Relaxed surfaces of NdNiSi2 (Cmcm)

Miller indices refer to the conventional cell with roughly a = 4.1 Å, b = 16.4 Å, c = 4.0 Å. A slab's termination, or an adsorbate's site, needn't be the most stable one. Unless it was free, the lattice is the bulk crystal's, which may come from another functional.

A (131) slab (6 Nd, 6 Ni and 12 Si atoms), relaxed in RPBE:
24
Lattice="5.8501 0 0 1.365 9.3814 0 0 0 22.2095" pbc="T T F"
Ni 5.168 4.087 8.183
Si 6.578 8.205 8.19
Nd 2.197 5.403 8.382
Si 1.022 2.575 8.613
Si 3.488 2.589 8.606
Nd 3.62 9.163 8.65
Si 5.123 6.349 8.715
Ni 5.176 1.005 9.122
Ni 2.278 2.949 10.606
Si 3.711 6.868 10.719
Nd 5.215 4.069 10.966
Si 0.757 1.261 11.089
Si 3.858 1.284 11.121
Nd 6.615 7.857 11.244
Si 2.269 5.058 11.491
Ni 3.702 8.977 11.604
Ni 5.289 1.54 13.087
Si 0.857 5.577 13.495
Nd 2.36 2.763 13.56
Si 2.492 9.337 13.604
Si 4.958 9.351 13.596
Nd 3.783 6.523 13.828
Si 5.253 3.722 14.019
Ni 6.662 7.839 14.026

A (131) slab with H added as an adsorbate (1 H, 6 Nd, 6 Ni and 12 Si atoms), relaxed in RPBE with the first 13 atoms held:
25
Lattice="5.8501 0 0 1.365 9.3814 0 0 0 22.2095" pbc="T T F"
Ni 5.168 4.087 6.933
Si 6.578 8.205 6.94
Nd 2.197 5.403 7.132
Si 1.022 2.575 7.363
Si 3.488 2.589 7.356
Nd 3.62 9.163 7.4
Si 5.123 6.349 7.465
Ni 5.176 1.005 7.872
Ni 2.278 2.949 9.356
Si 3.711 6.868 9.469
Nd 5.215 4.069 9.716
Si 0.757 1.261 9.839
Si 3.858 1.284 9.871
Nd 6.61 7.852 9.979
Si 2.276 5.065 10.236
Ni 3.696 8.971 10.333
Ni 5.252 1.519 11.789
Si 0.878 5.648 12.197
Nd 2.323 2.778 12.322
Si 2.495 9.364 12.338
Si 4.943 9.368 12.326
Nd 3.782 6.558 12.548
Si 5.288 3.695 12.845
Ni 6.665 7.892 12.773
H 6.209 3.368 14.043

A (131) slab with H added as an adsorbate (1 H, 6 Nd, 6 Ni and 12 Si atoms), relaxed in RPBE with the first 13 atoms held:
25
Lattice="5.8501 0 0 1.365 9.3814 0 0 0 22.2095" pbc="T T F"
Ni 5.168 4.087 6.933
Si 6.578 8.205 6.94
Nd 2.197 5.403 7.132
Si 1.022 2.575 7.363
Si 3.488 2.589 7.356
Nd 3.62 9.163 7.4
Si 5.123 6.349 7.465
Ni 5.176 1.005 7.872
Ni 2.278 2.949 9.356
Si 3.711 6.868 9.469
Nd 5.215 4.069 9.716
Si 0.757 1.261 9.839
Si 3.858 1.284 9.871
Nd 6.627 7.864 9.993
Si 2.274 5.055 10.249
Ni 3.719 8.973 10.342
Ni 5.311 1.516 11.852
Nd 2.413 2.76 12.3
Si 0.942 5.633 12.282
Si 2.531 9.34 12.359
Si 4.966 9.347 12.352
Nd 3.826 6.532 12.538
Si 5.362 3.676 12.691
Ni 6.689 7.874 12.796
H 4.385 4.245 13.801

A (131) slab with N added as an adsorbate (1 N, 6 Nd, 6 Ni and 12 Si atoms), relaxed in RPBE with the first 13 atoms held:
25
Lattice="5.8501 0 0 1.365 9.3814 0 0 0 22.2095" pbc="T T F"
Ni 5.168 4.087 6.933
Si 6.578 8.205 6.94
Nd 2.197 5.403 7.132
Si 1.022 2.575 7.363
Si 3.488 2.589 7.356
Nd 3.62 9.163 7.4
Si 5.123 6.349 7.465
Ni 5.176 1.005 7.872
Ni 2.278 2.949 9.356
Si 3.711 6.868 9.469
Nd 5.215 4.069 9.716
Si 0.757 1.261 9.839
Si 3.858 1.284 9.871
Nd 6.611 7.86 9.973
Si 2.241 5.076 10.207
Ni 3.71 8.97 10.331
Ni 5.294 1.477 11.839
Si 0.852 5.646 12.137
Si 2.506 9.317 12.334
Si 4.93 9.336 12.343
Nd 2.413 2.806 12.397
Nd 3.754 6.42 12.687
Ni 6.647 7.882 12.787
Si 5.383 3.557 12.896
N 3.958 4.231 13.509

A (131) slab with N added as an adsorbate (1 N, 6 Nd, 6 Ni and 12 Si atoms), relaxed in RPBE with the first 13 atoms held:
25
Lattice="5.8501 0 0 1.365 9.3814 0 0 0 22.2095" pbc="T T F"
Ni 5.168 4.087 6.933
Si 6.578 8.205 6.94
Nd 2.197 5.403 7.132
Si 1.022 2.575 7.363
Si 3.488 2.589 7.356
Nd 3.62 9.163 7.4
Si 5.123 6.349 7.465
Ni 5.176 1.005 7.872
Ni 2.278 2.949 9.356
Si 3.711 6.868 9.469
Nd 5.215 4.069 9.716
Si 0.757 1.261 9.839
Si 3.858 1.284 9.871
Nd 6.623 7.87 9.956
Si 2.295 5.101 10.183
Ni 3.69 8.976 10.337
Ni 5.243 1.314 11.849
Nd 2.078 2.793 12.261
Si 1.154 5.832 12.287
N 5.853 4.546 12.445
Si 2.538 9.279 12.395
Si 4.863 9.318 12.377
Nd 3.985 6.404 12.508
Ni 6.641 7.969 12.811
Si 4.895 3.229 12.995
